Relaxed surfaces of LiS6Nb12C15Ta6 (P31m)

Miller indices refer to the conventional cell with roughly a = 5.5 Å, c = 19.8 Å. A slab's termination, or an adsorbate's site, needn't be the most stable one. Unless it was free, the lattice is the bulk crystal's, which may come from another functional.

A (2-1-12) slab (60 C, 4 Li, 48 Nb, 24 S and 24 Ta atoms), relaxed in r2SCAN with the first 92 atoms held:
160
Lattice="9.5267 0 0 0 20.5513 0 0 0 30.2065" pbc="T T F"
C 0 2.621 11.704
C 3.175 2.622 11.703
C 6.351 2.622 11.703
Nb 1.588 1.116 12.237
Nb 4.763 1.119 12.238
Nb 7.939 1.116 12.237
Ta 0 11.87 12.37
Ta 3.176 11.87 12.37
Ta 6.351 11.87 12.37
Nb 1.588 9.054 12.539
Nb 4.763 9.054 12.539
Nb 7.939 9.054 12.539
Nb 0 6.388 12.75
Nb 3.175 6.388 12.75
Nb 6.351 6.388 12.75
C 1.588 4.798 13.26
C 4.763 4.798 13.26
C 7.939 4.798 13.26
C 1.587 12.793 13.577
C 4.763 12.792 13.579
C 7.94 12.793 13.577
S 1.597 19.58 13.554
S 4.763 19.576 13.57
S 7.93 19.58 13.554
Ta 0 3.312 13.799
Ta 3.176 3.312 13.798
Ta 6.351 3.312 13.798
C 0 10.109 13.784
C 3.175 10.11 13.783
C 6.352 10.11 13.783
C 1.588 7.389 13.979
C 4.763 7.389 13.979
C 7.939 7.389 13.979
Li 0 17.688 13.986
C 1.588 1.886 14.353
C 4.763 1.885 14.354
C 7.939 1.886 14.353
S 1.588 15.639 14.368
S 4.763 15.639 14.367
S 7.939 15.639 14.368
Nb 0 13.789 14.807
Nb 3.174 13.79 14.805
Nb 6.352 13.79 14.805
Nb 0 0.383 14.887
Nb 3.176 0.38 14.887
Nb 6.351 0.38 14.887
Ta 1.588 11.134 15.019
Ta 4.763 11.134 15.02
Ta 7.939 11.134 15.019
Nb 0 8.318 15.189
Nb 3.176 8.318 15.189
Nb 6.351 8.318 15.189
Nb 1.588 5.652 15.399
Nb 4.763 5.652 15.4
Nb 7.939 5.652 15.399
C 0 4.062 15.909
C 3.176 4.062 15.909
C 6.351 4.062 15.909
C 0 12.056 16.228
C 3.177 12.057 16.227
C 6.35 12.057 16.227
S 0 18.84 16.22
S 3.166 18.844 16.204
S 6.36 18.844 16.204
Ta 1.587 2.576 16.448
Ta 4.763 2.576 16.448
Ta 7.939 2.576 16.448
C 1.588 9.374 16.433
C 4.763 9.373 16.434
C 7.938 9.374 16.433
C 0 6.652 16.629
C 3.176 6.653 16.629
C 6.351 6.653 16.629
Li 4.763 16.951 16.635
C 0 1.149 17.003
C 3.175 1.149 17.003
C 6.351 1.149 17.003
S 0 14.903 17.017
S 3.175 14.903 17.018
S 6.352 14.903 17.018
Nb 1.589 13.054 17.455
Nb 4.763 13.053 17.457
Nb 7.938 13.054 17.455
Nb 1.588 20.195 17.536
Nb 4.763 20.198 17.537
Nb 7.939 20.195 17.536
Ta 0 10.398 17.669
Ta 3.176 10.398 17.669
Ta 6.351 10.398 17.669
Nb 1.588 7.582 17.838
Nb 4.763 7.582 17.839
Nb 7.939 7.582 17.838
Nb 0 7.796 7.771
Nb 3.176 7.792 7.77
Nb 6.351 7.792 7.77
S 1.587 0.774 7.971
S 4.763 0.767 8.015
S 7.94 0.774 7.971
C 1.588 6.273 8.009
C 4.763 6.273 8.01
C 7.939 6.273 8.009
Li 0 19.705 8.506
Ta 0 4.918 8.707
Ta 3.176 4.908 8.709
Ta 6.351 4.908 8.709
C 1.588 8.96 8.714
C 4.763 8.958 8.715
C 7.939 8.96 8.714
C 1.59 3.442 9.063
C 4.763 3.445 9.066
C 7.937 3.442 9.063
Nb 0 1.94 9.444
Nb 3.188 1.912 9.44
Nb 6.339 1.912 9.44
Nb 0 9.83 10.021
Nb 3.176 9.829 10.02
Nb 6.351 9.829 10.02
Nb 1.588 7.155 10.143
Nb 4.763 7.153 10.144
Nb 7.938 7.155 10.143
C 0 5.549 10.646
C 3.175 5.549 10.647
C 6.351 5.549 10.647
S 0 20.369 10.832
S 3.161 20.367 10.815
S 6.366 20.367 10.815
C 1.588 10.973 11.113
C 4.763 10.977 11.11
C 7.939 10.973 11.113
Ta 1.588 4.018 11.226
Ta 4.763 4.016 11.223
Ta 7.939 4.018 11.226
C 0 8.197 11.31
C 3.176 8.197 11.31
C 6.351 8.197 11.31
Li 4.763 18.702 11.398
C 1.588 11.265 18.933
C 4.763 11.266 18.934
C 7.939 11.265 18.933
C 0 8.502 19.068
C 3.176 8.503 19.068
C 6.351 8.503 19.068
S 1.587 14.068 19.773
S 4.763 14.07 19.772
S 7.94 14.068 19.773
Ta 1.588 9.573 20.145
Ta 4.763 9.574 20.145
Ta 7.939 9.573 20.145
Nb 0 12.234 20.245
Nb 3.175 12.234 20.243
Nb 6.352 12.234 20.243
C 0 10.278 21.522
C 3.176 10.278 21.522
C 6.351 10.278 21.522
Nb 1.588 11.205 22.579
Nb 4.763 11.205 22.579
Nb 7.939 11.205 22.579
S 0 13.068 22.673
S 3.175 13.068 22.672
S 6.351 13.068 22.672
